Relaxed point defects in In3AlF6 (Immm)

Each is one defect in a periodic cell, named by the atoms that it adds and removes. Nearby atoms may have rearranged, and its site needn't be the most stable one. Unless it was free, the lattice is the bulk crystal's, which may come from another functional.

One interstitial F atom (Al6F37In18, charge -1), relaxed in r2SCAN:
61
Lattice="5.5471 0 8.9705 5.5471 0 -8.9705 2.7736 10.7322 4.4852" pbc="T T T"
F 5.536 0.215 -6.313
Al 5.531 0.196 -4.508
F 4.184 1.423 -4.523
F 6.878 1.426 -4.51
F 6.882 5.916 -4.288
F 5.518 0.23 -2.706
F 5.367 7.144 -2.691
In 2.789 0.071 -2.598
In 8.292 0.051 -2.623
In 8.333 7.146 -2.609
In 5.564 3.531 -1.89
F 8.316 3.355 -1.803
F 1.447 2.089 0.029
F 4.127 2.128 -0.005
F 6.972 2.143 -0.007
F 9.664 2.154 0.008
Al 2.768 3.341 -0.003
Al 8.31 3.378 0.001
F 4.096 4.6 -0.025
F 6.966 4.606 -0.01
F 9.638 4.61 0.006
In 5.357 7.158 -0.001
F 6.966 9.696 -0.028
F 9.638 9.701 -0.01
F 2.788 3.338 1.794
F 8.297 3.353 1.805
In 5.564 3.514 1.917
In 11.071 3.491 1.881
In 2.777 7.146 2.419
In 2.737 0.065 2.551
In 8.334 0.063 2.571
In 8.329 7.165 2.625
F 5.516 0.292 2.67
F 5.357 7.154 2.707
F 11.375 7.166 2.68
F 9.827 5.914 4.25
F 6.885 5.915 4.288
F 6.875 8.398 4.297
F 9.824 8.394 4.262
In 2.766 3.685 4.439
In 2.773 10.609 4.423
Al 5.535 0.237 4.467
F 4.205 1.481 4.505
F 6.886 1.457 4.476
In 8.347 3.69 4.529
Al 5.574 7.151 4.504
Al 11.122 7.155 4.48
In 8.343 10.637 4.514
F 4.284 5.905 4.732
F 4.276 8.392 4.74
F 12.425 8.397 4.7
F 5.548 0.219 6.261
F 5.834 7.146 6.306
In 8.329 7.181 6.557
In 5.505 3.523 7.059
F 8.297 3.306 7.173
F 6.944 9.749 8.939
F 9.642 9.716 8.917
F 6.946 4.554 8.969
In 5.644 7.147 8.972
F 8.157 7.153 8.979

One interstitial In atom (Al6F36In19, charge +1), relaxed in r2SCAN:
61
Lattice="5.5471 0 8.9705 5.5471 0 -8.9705 2.7736 10.7322 4.4852" pbc="T T T"
F 4.191 1.167 -4.525
F 6.889 1.175 -4.502
In 8.224 3.481 -4.464
F 6.911 5.945 -4.299
In 2.769 0.001 -2.538
In 8.297 7.169 -2.458
In 5.52 3.592 -1.891
F 8.332 3.623 -1.797
F 8.335 10.644 -1.814
In 5.645 0.106 -0.02
In 11.017 0.106 -0.009
F 4.126 2.186 0.001
F 6.959 2.398 -0.008
F 9.658 2.391 0.023
Al 2.774 3.398 0.004
Al 8.311 3.622 0.001
F 4.087 4.673 -0.042
F 6.976 4.879 -0.03
F 9.656 4.865 0.012
In 5.77 7.146 -0.045
In 10.693 7.145 0.037
F 6.982 9.422 -0.02
F 9.664 9.434 0.014
Al 8.318 10.675 -0.015
F 1.414 2.194 0.057
F 2.805 3.417 1.8
F 8.288 3.645 1.799
F 8.299 10.684 1.782
In 11.119 3.572 1.899
In 11.121 10.726 1.884
In 5.531 3.549 1.975
In 8.238 7.161 2.446
In 2.785 0.024 2.502
F 5.526 0.234 2.673
F 5.359 7.169 2.725
F 11.336 7.152 2.675
In 2.822 7.157 2.977
F 6.913 5.933 4.297
F 9.773 5.931 4.279
F 6.907 8.373 4.324
F 9.76 8.366 4.273
Al 5.555 0.193 4.468
F 4.193 1.391 4.507
F 6.909 1.399 4.468
In 8.43 3.47 4.469
Al 5.559 7.149 4.517
Al 11.108 7.155 4.455
F 4.217 5.923 4.68
F 4.211 8.368 4.709
F 12.447 8.379 4.667
In 8.359 7.132 5.976
F 5.575 0.169 6.264
F 5.78 7.127 6.293
F 10.897 7.16 6.252
In 5.56 3.59 7
In 11.084 10.723 7.051
F 8.282 3.356 7.181
F 9.64 9.644 8.917
F 7.007 4.678 8.978
In 8.199 7.189 8.956
F 7.021 9.637 8.953
